Relaxed surfaces of NbCu3O4 (I23)

Miller indices refer to the conventional cell with roughly a = 9.7 Å. A slab's termination, or an adsorbate's site, needn't be the most stable one. Unless it was free, the lattice is the bulk crystal's, which may come from another functional.

A (100) slab (36 Cu, 12 Nb and 48 O atoms), relaxed in r2SCAN+U:
96
Lattice="9.49 0 0 0 9.49 0 0 0 28.1611" pbc="T T F"
O 1.867 3.722 7.578
O 7.623 5.768 7.578
O 5.536 3.847 7.838
O 3.954 5.643 7.838
Cu 6.766 2.474 8.135
Cu 2.724 7.016 8.135
Cu 2.747 0.392 8.418
O 3.867 1.832 8.383
Nb 3.508 3.744 8.356
Nb 5.982 5.746 8.356
O 5.623 7.658 8.383
Cu 6.743 9.098 8.418
O 7.913 1.032 8.605
O 1.577 8.458 8.605
Cu 0.604 3.538 8.924
Cu 8.886 5.952 8.924
Cu 5.102 1.32 9.704
Cu 4.388 8.17 9.704
O 3.386 4.074 10.224
O 6.104 5.416 10.224
O 8.94 3.026 10.298
O 0.55 6.464 10.298
Nb 8.342 1.211 10.468
Cu 7.546 4.246 10.481
Cu 1.944 5.244 10.481
Nb 1.148 8.279 10.468
O 0.941 0.847 10.681
O 8.549 8.643 10.681
O 6.482 1.356 10.983
O 3.008 8.134 10.983
Cu 3.537 2.636 11.396
Cu 5.953 6.854 11.396
Cu 6.112 2.679 12.21
Cu 3.378 6.811 12.21
O 3.098 1.211 12.5
O 6.392 8.279 12.5
O 8.602 0.936 12.562
O 0.888 8.554 12.562
Nb 1.204 1.094 12.781
Nb 8.286 8.396 12.781
O 0.811 2.973 12.954
Cu 2.124 4.264 13.045
Cu 7.366 5.226 13.045
O 8.679 6.517 12.954
O 6.05 4.001 13.494
O 3.44 5.489 13.494
Cu 4.354 1.284 13.87
Cu 5.136 8.206 13.87
Cu 9.099 3.461 14.291
Cu 0.391 6.029 14.291
O 1.305 0.744 14.667
O 8.185 8.746 14.667
Cu 6.869 0.481 15.116
Cu 2.621 9.009 15.116
O 5.556 1.772 15.207
O 3.934 7.718 15.207
Nb 5.949 3.651 15.38
Nb 3.541 5.839 15.38
O 3.857 3.809 15.599
O 5.634 5.681 15.599
O 7.843 3.534 15.661
O 1.647 5.956 15.661
Cu 1.367 2.066 15.951
Cu 8.123 7.424 15.951
Cu 8.282 2.109 16.765
Cu 1.208 7.381 16.765
O 1.737 3.389 17.178
O 7.753 6.101 17.178
O 5.686 3.898 17.48
O 3.804 5.592 17.48
Cu 2.801 0.499 17.68
Nb 3.597 3.534 17.694
Nb 5.893 5.956 17.694
Cu 6.689 8.991 17.68
O 8.131 0.671 17.938
O 4.195 1.719 17.863
O 5.295 7.771 17.863
O 1.359 8.819 17.938
Cu 0.357 3.425 18.457
Cu 9.133 6.065 18.457
Cu 5.349 1.207 19.237
Cu 4.141 8.283 19.237
O 3.168 3.713 19.556
O 6.322 5.777 19.556
Cu 7.492 4.353 19.743
Cu 1.998 5.137 19.743
Nb 8.253 1.001 19.805
O 8.612 2.913 19.778
O 0.878 6.577 19.778
Nb 1.237 8.489 19.805
Cu 2.021 2.271 20.026
Cu 7.469 7.219 20.026
O 0.791 0.898 20.323
O 8.699 8.592 20.323
O 6.612 1.023 20.583
O 2.878 8.467 20.583

A (110) slab (24 Cu, 8 Nb and 32 O atoms), relaxed in r2SCAN+U:
64
Lattice="8.2186 0 0 -2.7395 7.7486 0 0 0 28.8046" pbc="T T F"
O 5.593 6.701 7.912
O 3.434 1.809 8.171
Cu 0.638 0.639 8.364
Cu 5.644 4.936 8.453
O 0.775 2.466 8.697
Cu 3.282 0.077 8.779
Cu -0.946 2.89 9.168
Cu 4.404 6.971 9.323
Nb 2.514 2.789 9.376
O 5.534 3.372 9.497
O 3.183 4.561 9.633
O 0.606 6.214 9.693
Cu -1.37 6.517 9.937
O 3.204 7.029 10.726
O 3.271 2.195 11.042
Nb 1.852 5.664 10.955
O 1.163 3.798 11.085
Nb 4.877 3.916 11.217
O 5.953 5.434 11.418
Cu 5.943 0.896 11.628
O 5.709 2.624 12.308
O 3.319 4.5 12.286
O 1.181 1.135 12.423
Cu -0.287 7.529 12.542
O 1.176 6.399 12.587
Nb 2.024 2.853 12.655
Cu -1.033 3.261 13.239
Cu 6.127 5.768 13.224
Cu 7.912 0.6 13.412
O 0.7 3.686 13.751
Cu 2.431 7.14 13.773
O 3.202 2.429 14.126
O 3.962 7.703 14.678
Cu 3.182 0.798 15.032
O 5.982 5.763 15.054
Cu 3.408 3.785 15.393
Cu 0.656 3.825 15.581
Cu 6.158 3.987 15.565
Nb 4.754 6.734 16.149
O 0.162 7.116 16.218
Cu 1.715 6.113 16.263
O 3.415 5.366 16.382
O 0.397 0.755 16.519
O 6.05 2.383 16.497
Cu 4.343 2.028 17.176
O 0.399 3.55 17.386
Nb -0.673 2.03 17.588
O 5.933 6.237 17.72
Nb -0.756 7.508 17.849
O 3.719 7.69 17.763
O 2.819 1.49 18.078
Cu 1.122 4.755 18.868
O 0.178 6.517 19.112
O 0.5 0.648 19.172
O 6.813 2.468 19.308
Nb 4.531 7.174 19.429
Cu 2.365 2.602 19.481
Cu 5.779 3.945 19.637
Cu 1.718 6.994 20.025
O 4.806 5.427 20.108
Cu 0.033 3.092 20.352
Cu 3.13 4.689 20.441
O 3.301 7.715 20.634
O 1.714 3.632 20.893
